Crystal record: Au4Si2TeSe5 (Cm)

Au4Si2TeSe5 was built from Ag2SiTe3 (Imm2; itself a constructed crystal) by replacing 83.3% of the Te by Se in an ordered pattern, then replacing Ag by Au.

How was it computed?
The geometry is from r2SCAN (our DFT code, 500 eV cutoff) under symmetry constraints. Values from the hybrid HSE06 (our DFT code) and PBEsol (our DFT code) follow a separate relaxation.

Computing times, on virtual CPUs of a shared Intel Xeon server
Method | k-points | One run
r2SCAN (our DFT code) | 5×5×5 | 6.6 min on 2 CPUs
PBEsol (our DFT code) | 5×5×5 | 6 min on 2 CPUs
OFR2 (VASP) | 5×5×5 | not given
HSE06 (our DFT code) | 5×5×5 | 3.6 min on 12 CPUs
One run is the wall time to compute the 12-atom cell from scratch, at fixed geometry with those k-points, plus any analysis of its bands, orbitals and charges, which differs between methods.

An atom moved by 1.4 Å as the cell relaxed, so its bonds may not be those that it was built with. The cell's proportions changed by 29% as it relaxed. Spin-orbit coupling is left out of the properties listed below, though the crystal holds Te.

Where are the atoms?
The crystal is monoclinic (Cm). Its primitive cell in POSCAR format:
Au4Si2TeSe5
1.0
2.4193 -6.179 3.5711
-2.4193 -6.179 -3.5711
3.1672 0 -6.0718
Si Au Se Te
2 4 5 1
Direct
0.002 0.998 0.0556
0.4389 0.5611 0.5075
0.6743 0.9606 0.4644
0.49 0.1812 0.9571
0.8188 0.51 0.9571
0.0394 0.3257 0.4644
0.2958 0.7042 0.1225
0.1385 0.1959 0.1754
0.5033 0.7841 0.6566
0.8041 0.8615 0.1754
0.2159 0.4967 0.6566
0.782 0.218 0.6043

What does the calculation predict?
Property | r2SCAN | HSE06 | PBEsol
Band gap (eV) | 0.19 | 0.69 | 0.00
Formation energy (eV/atom) | −0.118 | −0.154 | −0.045
Volume per atom (Å³) | 26.78 | 27.32 | 25.45
Bulk modulus (GPa) | n/a | n/a | 25

The r2SCAN gap is so narrow that the bands may be crossed or inverted. r2SCAN in the program VASP has no result, as it relaxes the crystal to another structure. r2SCAN in the program GPAW has no result, as it relaxes the crystal to another structure.

What is known of its stability?
At 0 K, PBEsol finds no imaginary vibration at the zone centre.